Relaxed structures: Ag2Cu2TeO6

The outermost plane of Cu on both faces of a (010) film of Ag2Cu2TeO6 was replaced by Cr, Co or Zn. The film has 22 atoms in its cell. They relaxed, at the in-plane lattice that an earlier step gave it.

A (010) film of Ag2Cu2TeO6, about 9 Å thick (on the ordered crystal's own axes), spin-polarized, not the ground state, relaxed in PBEsol:
22
Lattice="6.1675 -0.0001 0 -0.268 5.5786 0 0 0 20.3592" pbc="T T F"
O 1.891 1.747 6.706
O 4.008 3.832 6.706
Cu 3.084 0 6.826
Ag -0.134 2.789 6.758
Te 2.95 2.789 7.949
O 4.112 1.198 7.999
O 1.787 4.381 7.999
Cu 3.084 0 9.404
O 1.883 2.045 9.476
O 4.016 3.534 9.476
Ag -0.134 2.789 9.555
Ag 0 0 10.804
O 4.15 0.744 10.883
O 1.749 4.834 10.883
Cu 2.95 2.789 10.955
Te 3.084 0 12.411
O 1.921 1.592 12.36
O 3.978 3.987 12.36
Cu 2.95 2.789 13.533
Ag 0 0 13.601
O 4.142 1.042 13.653
O 1.757 4.536 13.653

A (010) film of Ag2Cu2TeO6, about 9 Å thick (on the ordered crystal's own axes), with Cr for the outermost Cu, spin-polarized, relaxed in PBEsol:
22
Lattice="6.1675 -0.0001 0 -0.268 5.5786 0 0 0 19.9465" pbc="T T F"
O 2.007 1.603 6.364
O 3.892 3.976 6.364
Cr 3.084 0 6.625
Ag -0.134 2.789 6.578
O 4.127 1.118 7.629
O 1.772 4.461 7.629
Te 2.95 2.789 7.684
Cu 3.084 0 9.228
O 1.844 2.063 9.158
O 4.055 3.515 9.158
Ag -0.134 2.789 9.329
Ag 0 0 10.617
Cu 2.95 2.789 10.719
O 4.189 0.726 10.789
O 1.71 4.853 10.789
Te 3.084 0 12.262
O 1.906 1.672 12.318
O 3.993 3.907 12.318
Cr 2.95 2.789 13.322
Ag 0 0 13.369
O 4.026 1.187 13.583
O 1.873 4.392 13.583

A (010) film of Ag2Cu2TeO6, about 9 Å thick (on the ordered crystal's own axes), with Co for the outermost Cu, spin-polarized, relaxed in PBEsol:
22
Lattice="6.1675 -0.0001 0 -0.268 5.5786 0 0 0 19.9465" pbc="T T F"
O 1.901 1.755 6.439
O 3.999 3.823 6.439
Ag -0.134 2.789 6.512
Co 3.084 0 6.59
Te 2.95 2.789 7.717
O 4.038 1.122 7.778
O 1.861 4.456 7.778
Cu 3.084 0 9.238
O 1.864 2.086 9.247
O 4.036 3.493 9.247
Ag -0.134 2.789 9.346
Ag 0 0 10.601
O 4.17 0.703 10.7
Cu 2.95 2.789 10.709
O 1.73 4.875 10.7
Te 3.084 0 12.229
O 1.995 1.667 12.169
O 3.904 3.911 12.169
Ag 0 0 13.434
Co 2.95 2.789 13.357
O 4.133 1.034 13.507
O 1.767 4.545 13.507

A (010) film of Ag2Cu2TeO6, about 9 Å thick (on the ordered crystal's own axes), with Zn for the outermost Cu, spin-polarized, relaxed in PBEsol:
22
Lattice="6.1675 -0.0001 0 -0.268 5.5786 0 0 0 19.9465" pbc="T T F"
O 1.87 1.818 6.436
O 4.03 3.761 6.436
Ag -0.134 2.789 6.498
Zn 3.084 0 6.568
Te 2.95 2.789 7.723
O 4.055 1.151 7.793
O 1.845 4.427 7.793
Cu 3.084 0 9.243
O 1.87 2.078 9.242
O 4.029 3.5 9.242
Ag -0.134 2.789 9.337
Ag 0 0 10.61
O 4.163 0.711 10.705
Cu 2.95 2.789 10.703
O 1.736 4.867 10.705
Te 3.084 0 12.223
O 1.979 1.638 12.153
O 3.921 3.94 12.153
Ag 0 0 13.448
Zn 2.95 2.789 13.379
O 4.164 0.971 13.51
O 1.736 4.607 13.51
